Relaxed structures from a DFT study of O on C's site at the 90° Shockley partial in C (Fd-3m)

They can include metastable forms and reference structures, such as a clean host or a free molecule. Learned potentials proposed many of the starting structures, and made any amorphous part.

The defect in the dipole's cell (C575O), relaxed in r2SCAN:
576
Lattice="12.3639 -12.4029 0.0097 13.8274 12.4029 -0.0127 0 0 10.0687" pbc="T T T"
C 12.92 -10.569 0.016
C 14.333 -10.037 0.018
C 9.908 -8.524 0.011
C 14.275 -8.493 0.014
C 11.36 -7.993 0.012
C 15.7 -7.962 0.012
C 6.918 -6.464 0.01
C 11.339 -6.44 0.009
C 15.689 -6.436 0.011
C 12.799 -5.924 0.009
C 17.131 -5.934 0.01
C 12.821 -4.379 0.006
C 17.149 -4.416 0.018
C 14.289 -3.872 0.004
C 18.598 -3.942 0.045
C 5.401 -3.849 0.003
C 9.898 -3.843 0.004
C 22.834 -2.423 0.009
C 9.961 -2.289 0.006
C 2.358 -1.814 0.016
C 11.481 -1.79 0.003
C 2.193 -0.247 0.033
C 11.632 -0.244 0.013
C 0.703 0.265 0.016
C 4.979 0.316 0.047
C 13.119 0.26 -0.003
C 13.257 1.806 0.001
C 22.365 1.76 0.005
C 4.832 1.891 0.009
C 8.999 1.927 0.019
C 19.257 2.225 0.026
C 23.804 2.328 0.004
C 10.432 2.375 0.007
C 19.266 3.813 0.01
C 10.488 3.9 0.007
C 14.818 3.859 -0.002
C 20.754 4.348 0.003
C 7.636 4.433 0
C 11.935 4.394 0.003
C 16.303 4.365 -0.003
C 7.646 5.929 0.016
C 11.957 5.926 0.005
C 16.319 5.922 -0.001
C 9.086 6.428 0.022
C 13.402 6.441 0.001
C 17.789 6.443 0.001
C 9.085 7.938 0.038
C 13.383 7.982 0
C 17.767 8.009 -0.003
C 10.508 8.459 0.006
C 14.821 8.506 -0.001
C 14.755 10.053 -0.001
C 11.858 10.542 -0.006
C 18.638 -2.402 0.071
C 20.082 -1.938 0.133
C 8.776 0.445 0.173
C 20.404 -0.458 0.411
C 7.273 0.456 0.844
C 21.896 -0.447 1.09
C 6.946 1.942 1.142
C 7.662 -3.814 1.233
C 7.674 -2.233 1.202
C 9.264 -1.741 1.247
C 13.801 -0.263 1.249
C 18.101 -0.318 1.225
C 15.299 0.242 1.231
C 24.735 0.245 1.249
C 15.45 1.785 1.246
C 16.979 2.277 1.244
C 5.482 4.456 1.236
C 10.745 -10.588 1.27
C 12.172 -10.052 1.273
C 12.105 -8.505 1.271
C 16.424 -8.471 1.265
C 9.146 -8.027 1.269
C 13.542 -7.982 1.271
C 9.128 -6.451 1.264
C 13.525 -6.44 1.268
C 17.843 -6.443 1.263
C 19.288 -5.964 1.278
C 6.179 -5.939 1.268
C 10.602 -5.926 1.267
C 14.971 -5.925 1.268
C 19.295 -4.465 1.295
C 10.619 -4.366 1.265
C 14.993 -4.391 1.265
C 6.169 -4.348 1.258
C 20.726 -3.972 1.325
C 12.104 -3.86 1.265
C 16.445 -3.894 1.269
C 16.507 -2.356 1.26
C 3.128 -2.321 1.275
C 12.173 -2.313 1.262
C 17.958 -1.882 1.281
C 22.121 -1.944 1.267
C 4.588 -1.761 1.283
C 13.666 -1.807 1.255
C 4.434 -0.199 1.344
C 9.517 -0.191 1.311
C 2.889 0.293 1.305
C 10.975 0.282 1.28
C 19.903 1.697 1.329
C 11.103 1.831 1.268
C 2.71 1.855 1.27
C 21.533 2.218 1.268
C 12.568 2.329 1.262
C 4.099 2.403 1.262
C 8.329 2.471 1.253
C 17.032 3.837 1.252
C 21.491 3.817 1.259
C 12.638 3.872 1.261
C 8.349 3.954 1.266
C 18.528 4.338 1.268
C 9.788 4.422 1.268
C 14.104 4.381 1.258
C 9.804 5.932 1.276
C 14.126 5.926 1.259
C 18.533 5.924 1.261
C 11.24 6.438 1.267
C 15.586 6.443 1.257
C 11.227 7.965 1.267
C 15.565 7.996 1.257
C 12.65 8.492 1.261
C 17.02 8.528 1.258
C 12.591 10.033 1.256
C 14.001 10.567 1.256
C 13.851 12.138 1.255
C 20.725 -2.474 1.363
C 19.554 0.158 1.465
C 7.371 -0.16 2.318
C 22.488 0.198 2.444
C 6.205 2.469 2.439
C 12.922 -10.568 2.532
C 14.334 -10.034 2.535
C 9.904 -8.529 2.526
C 14.275 -8.494 2.53
C 11.358 -7.996 2.527
C 15.7 -7.968 2.527
C 6.918 -6.465 2.526
C 11.338 -6.442 2.526
C 15.687 -6.442 2.526
C 8.391 -5.925 2.52
C 12.798 -5.926 2.525
C 17.124 -5.938 2.523
C 12.82 -4.38 2.523
C 17.138 -4.427 2.528
C 8.396 -4.34 2.51
C 18.576 -3.961 2.536
C 14.285 -3.872 2.521
C 5.432 -3.818 2.522
C 9.892 -3.837 2.524
C 18.594 -2.473 2.524
C 22.826 -2.405 2.533
C 9.943 -2.278 2.527
C 14.351 -2.329 2.513
C 5.39 -2.22 2.515
C 2.35 -1.816 2.53
C 11.47 -1.786 2.526
C 15.815 -1.832 2.509
C 7.021 -1.699 2.451
C 15.946 -0.281 2.494
C 24.033 -0.294 2.483
C 2.187 -0.246 2.539
C 11.623 -0.243 2.542
C 17.404 0.196 2.461
C 0.707 0.265 2.523
C 13.12 0.263 2.523
C 17.656 1.745 2.524
C 13.258 1.807 2.518
C 22.334 1.76 2.502
C 4.807 1.942 2.528
C 8.967 1.876 2.519
C 14.749 2.315 2.51
C 23.794 2.32 2.51
C 10.418 2.352 2.525
C 19.262 3.814 2.546
C 10.48 3.89 2.525
C 14.819 3.862 2.513
C 6.203 3.965 2.478
C 20.754 4.347 2.523
C 11.931 4.388 2.522
C 16.304 4.37 2.511
C 7.633 4.452 2.517
C 11.954 5.923 2.523
C 16.321 5.928 2.513
C 7.64 5.952 2.531
C 9.083 6.435 2.539
C 13.4 6.439 2.519
C 17.796 6.45 2.517
C 13.382 7.981 2.518
C 17.778 8.027 2.514
C 10.501 8.467 2.531
C 14.818 8.505 2.516
C 14.751 10.051 2.515
C 11.849 10.547 2.511
C 19.977 -1.945 2.647
C 8.824 0.316 2.554
C 19.248 2.233 2.575
C 9.08 7.941 2.554
C 5.028 0.445 2.699
C 19.648 -0.457 2.935
C 6.52 0.452 3.378
C 18.144 -0.44 3.593
C 17.925 -1.927 3.727
C 21.942 -0.318 3.74
C 6.849 1.932 3.673
C 10.737 -10.59 3.783
C 12.168 -10.054 3.788
C 12.103 -8.507 3.787
C 16.423 -8.463 3.791
C 9.156 -8.01 3.786
C 13.541 -7.983 3.788
C 9.135 -6.444 3.781
C 13.523 -6.441 3.786
C 17.844 -6.436 3.781
C 6.178 -5.94 3.784
C 10.605 -5.923 3.783
C 14.968 -5.926 3.784
C 19.284 -5.944 3.797
C 6.169 -4.351 3.778
C 10.621 -4.365 3.781
C 14.99 -4.395 3.782
C 19.289 -4.439 3.809
C 20.724 -3.955 3.826
C 12.105 -3.86 3.781
C 16.436 -3.899 3.781
C 7.658 -3.815 3.769
C 16.487 -2.374 3.767
C 3.118 -2.33 3.782
C 12.172 -2.314 3.777
C 7.666 -2.23 3.751
C 22.088 -1.893 3.783
C 4.556 -1.762 3.779
C 13.656 -1.806 3.77
C 9.226 -1.741 3.808
C 13.8 -0.259 3.773
C 4.286 -0.192 3.842
C 15.285 0.249 3.758
C 24.729 0.245 3.755
C 2.839 0.287 3.808
C 10.926 0.288 3.816
C 11.095 1.831 3.787
C 15.441 1.795 3.769
C 2.706 1.859 3.788
C 12.567 2.328 3.778
C 16.959 2.305 3.762
C 21.58 2.291 3.789
C 4.099 2.42 3.789
C 8.292 2.394 3.762
C 21.522 3.848 3.78
C 8.33 3.924 3.773
C 12.637 3.871 3.778
C 17.023 3.851 3.769
C 9.776 4.407 3.783
C 14.104 4.379 3.775
C 18.523 4.351 3.786
C 5.484 4.457 3.757
C 9.794 5.927 3.79
C 14.126 5.924 3.776
C 18.531 5.928 3.778
C 11.236 6.433 3.782
C 15.585 6.44 3.774
C 11.223 7.96 3.782
C 15.563 7.992 3.773
C 12.647 8.492 3.777
C 17.015 8.523 3.772
C 12.587 10.036 3.773
C 14.001 10.568 3.773
C 13.854 12.138 3.762
C 20.713 -2.45 3.856
C 9.371 -0.196 3.857
C 20.125 1.724 3.853
C 20.492 0.177 3.985
C 6.428 -0.178 4.832
C 17.541 0.239 4.934
C 9.908 -8.524 5.046
C 14.276 -8.491 5.048
C 11.36 -7.992 5.046
C 15.701 -7.958 5.046
C 6.919 -6.463 5.044
C 11.339 -6.44 5.044
C 15.69 -6.431 5.044
C 8.393 -5.927 5.037
C 12.799 -5.924 5.043
C 17.131 -5.921 5.04
C 12.821 -4.379 5.041
C 17.15 -4.399 5.046
C 8.401 -4.349 5.027
C 14.287 -3.868 5.037
C 5.401 -3.848 5.037
C 9.898 -3.843 5.039
C 18.606 -2.359 5.029
C 22.814 -2.421 5.041
C 5.342 -2.292 5.028
C 9.961 -2.288 5.041
C 14.344 -2.326 5.022
C 11.479 -1.789 5.038
C 15.804 -1.83 5.014
C 6.796 -1.725 4.962
C 15.986 -0.279 4.985
C 24.08 -0.288 5.016
C 11.631 -0.244 5.048
C 22.633 0.19 4.981
C 13.117 0.261 5.032
C 13.256 1.806 5.036
C 17.692 1.764 4.985
C 22.365 1.761 5.041
C 4.832 1.893 5.043
C 14.746 2.316 5.03
C 23.804 2.329 5.038
C 10.432 2.376 5.041
C 6.207 2.451 4.97
C 19.267 3.816 5.046
C 10.488 3.901 5.041
C 14.817 3.86 5.033
C 6.198 3.957 5.005
C 7.63 4.447 5.031
C 11.935 4.395 5.038
C 16.302 4.367 5.032
C 20.755 4.351 5.038
C 11.956 5.927 5.039
C 16.318 5.923 5.034
C 7.637 5.954 5.042
C 13.401 6.441 5.036
C 17.789 6.443 5.036
C 13.382 7.983 5.035
C 17.767 8.01 5.032
C 10.498 8.463 5.038
C 14.82 8.506 5.033
C 14.754 10.053 5.033
C 11.847 10.543 5.03
C 12.92 -10.568 5.051
C 14.333 -10.036 5.053
C 18.587 -3.898 5.061
C 20.056 -1.932 5.146
C 2.358 -1.814 5.051
C 2.192 -0.246 5.068
C 0.703 0.265 5.051
C 4.979 0.317 5.082
C 8.999 1.928 5.054
C 19.255 2.233 5.06
C 9.079 6.438 5.053
C 9.072 7.948 5.065
C 8.777 0.446 5.208
C 20.393 -0.457 5.437
C 7.273 0.457 5.878
C 17.874 -1.757 6.095
C 21.886 -0.446 6.124
C 7.674 -2.233 6.237
C 18.07 -0.305 6.209
C 6.946 1.944 6.175
C 10.745 -10.587 6.304
C 12.172 -10.051 6.308
C 12.106 -8.504 6.305
C 16.425 -8.467 6.298
C 9.146 -8.027 6.303
C 13.544 -7.979 6.305
C 9.128 -6.45 6.299
C 13.527 -6.437 6.302
C 17.842 -6.434 6.295
C 6.179 -5.939 6.303
C 10.603 -5.926 6.302
C 14.975 -5.918 6.301
C 19.281 -5.947 6.315
C 10.619 -4.365 6.3
C 15.003 -4.381 6.299
C 19.287 -4.43 6.329
C 6.17 -4.348 6.293
C 12.106 -3.859 6.3
C 16.46 -3.869 6.298
C 7.662 -3.814 6.267
C 3.128 -2.321 6.309
C 12.174 -2.313 6.3
C 16.526 -2.321 6.263
C 22.097 -1.942 6.306
C 4.588 -1.761 6.317
C 13.666 -1.807 6.289
C 9.265 -1.741 6.283
C 13.801 -0.262 6.284
C 9.517 -0.191 6.346
C 15.296 0.243 6.263
C 24.735 0.245 6.283
C 2.889 0.293 6.339
C 10.976 0.282 6.316
C 11.104 1.831 6.303
C 15.45 1.786 6.281
C 2.711 1.856 6.304
C 21.532 2.219 6.302
C 12.569 2.329 6.297
C 16.978 2.28 6.278
C 4.099 2.405 6.296
C 8.328 2.474 6.285
C 17.031 3.837 6.289
C 21.491 3.818 6.294
C 12.638 3.871 6.296
C 8.348 3.959 6.296
C 18.528 4.339 6.304
C 9.786 4.425 6.3
C 14.104 4.38 6.293
C 5.482 4.461 6.27
C 9.801 5.935 6.306
C 14.126 5.925 6.294
C 18.533 5.924 6.296
C 11.237 6.44 6.299
C 15.586 6.442 6.292
C 11.223 7.966 6.299
C 15.565 7.995 6.292
C 12.647 8.493 6.294
C 17.02 8.528 6.292
C 12.587 10.034 6.288
C 13.999 10.568 6.29
C 13.85 12.138 6.29
C 20.717 -3.968 6.358
C 20.682 -2.479 6.393
C 4.434 -0.199 6.378
C 19.901 1.691 6.363
C 19.534 0.15 6.484
C 7.371 -0.159 7.352
C 8.396 -4.34 7.545
C 14.367 -2.329 7.547
C 5.39 -2.22 7.549
C 15.839 -1.83 7.533
C 7.021 -1.699 7.485
C 15.95 -0.285 7.525
C 24.032 -0.294 7.517
C 17.404 0.181 7.479
C 22.486 0.197 7.477
C 22.333 1.759 7.535
C 14.751 2.313 7.546
C 23.794 2.319 7.544
C 6.205 2.469 7.472
C 14.82 3.859 7.549
C 6.203 3.965 7.51
C 16.306 4.365 7.548
C 7.634 4.45 7.547
C 16.322 5.926 7.549
C 17.778 8.026 7.548
C 14.818 8.504 7.55
C 14.751 10.051 7.548
C 11.847 10.546 7.543
C 12.923 -10.567 7.566
C 14.335 -10.033 7.569
C 9.903 -8.529 7.561
C 14.277 -8.492 7.564
C 11.359 -7.995 7.562
C 15.702 -7.965 7.561
C 6.918 -6.465 7.56
C 11.339 -6.442 7.56
C 15.69 -6.436 7.561
C 8.391 -5.925 7.554
C 12.8 -5.925 7.56
C 17.132 -5.935 7.559
C 12.823 -4.379 7.557
C 17.146 -4.411 7.568
C 18.604 -4.035 7.635
C 14.291 -3.87 7.554
C 5.432 -3.819 7.557
C 9.892 -3.837 7.559
C 22.822 -2.407 7.566
C 9.945 -2.278 7.563
C 2.35 -1.816 7.563
C 11.474 -1.786 7.563
C 2.187 -0.246 7.573
C 11.626 -0.243 7.578
C 0.708 0.265 7.556
C 8.824 0.317 7.587
C 13.123 0.261 7.559
C 17.659 1.733 7.56
C 13.26 1.806 7.553
C 4.807 1.942 7.562
C 8.967 1.877 7.552
C 19.248 2.228 7.608
C 10.418 2.353 7.559
C 19.262 3.811 7.581
C 10.479 3.89 7.557
C 20.754 4.345 7.557
C 11.931 4.388 7.555
C 7.642 5.948 7.565
C 11.954 5.922 7.556
C 9.084 6.433 7.572
C 13.4 6.438 7.553
C 17.796 6.449 7.552
C 9.082 7.938 7.589
C 13.381 7.98 7.551
C 10.501 8.466 7.564
C 20.008 -1.962 7.725
C 5.028 0.445 7.733
O 18.721 -2.625 7.879
C 19.627 -0.491 7.959
C 6.52 0.452 8.411
C 18.154 -0.48 8.606
C 6.849 1.931 8.707
C 10.737 -10.59 8.817
C 12.168 -10.054 8.822
C 12.103 -8.506 8.821
C 16.422 -8.466 8.825
C 9.156 -8.012 8.82
C 13.542 -7.983 8.822
C 9.135 -6.445 8.815
C 13.524 -6.441 8.819
C 17.847 -6.446 8.819
C 19.298 -5.981 8.848
C 6.178 -5.941 8.818
C 10.605 -5.923 8.817
C 14.971 -5.927 8.819
C 6.169 -4.351 8.812
C 10.622 -4.365 8.815
C 14.992 -4.396 8.816
C 12.108 -3.86 8.815
C 16.442 -3.907 8.822
C 7.658 -3.816 8.803
C 16.507 -2.389 8.8
C 3.118 -2.33 8.815
C 12.18 -2.315 8.814
C 7.666 -2.23 8.785
C 22.107 -1.897 8.825
C 4.556 -1.762 8.813
C 13.673 -1.807 8.807
C 9.226 -1.741 8.842
C 13.807 -0.262 8.81
C 21.942 -0.322 8.773
C 15.294 0.242 8.793
C 24.729 0.245 8.788
C 2.839 0.287 8.841
C 10.927 0.288 8.85
C 11.095 1.831 8.821
C 15.445 1.788 8.806
C 2.706 1.859 8.822
C 12.567 2.327 8.812
C 16.964 2.285 8.802
C 21.579 2.286 8.823
C 4.099 2.418 8.823
C 8.292 2.391 8.795
C 17.027 3.841 8.808
C 21.521 3.845 8.813
C 8.332 3.919 8.806
C 12.638 3.87 8.812
C 18.524 4.347 8.821
C 9.778 4.405 8.816
C 14.104 4.378 8.809
C 5.484 4.45 8.791
C 9.797 5.923 8.824
C 14.126 5.924 8.81
C 18.531 5.926 8.813
C 11.237 6.431 8.816
C 15.585 6.44 8.808
C 11.226 7.957 8.816
C 15.564 7.992 8.807
C 12.649 8.491 8.81
C 17.015 8.523 8.806
C 12.59 10.035 8.805
C 14.003 10.568 8.805
C 13.855 12.138 8.795
C 19.312 -4.498 8.875
C 20.74 -3.973 8.871
C 20.743 -2.461 8.915
C 17.935 -1.945 8.888
C 4.285 -0.192 8.875
C 9.372 -0.195 8.891
C 20.122 1.715 8.882
C 20.485 0.161 9.016
C 6.427 -0.179 9.866
C 6.796 -1.725 9.996
C 16 -0.292 10.026
C 24.083 -0.288 10.049
C 17.553 0.184 9.985
C 22.635 0.19 10.014
C 17.7 1.735 10.032
C 6.207 2.447 10.005
C 6.199 3.951 10.041
C 8.393 -5.928 10.071
C 8.4 -4.35 10.061
C 5.341 -2.292 10.062
C 14.362 -2.329 10.065
C 15.839 -1.833 10.06
C 14.747 2.314 10.064
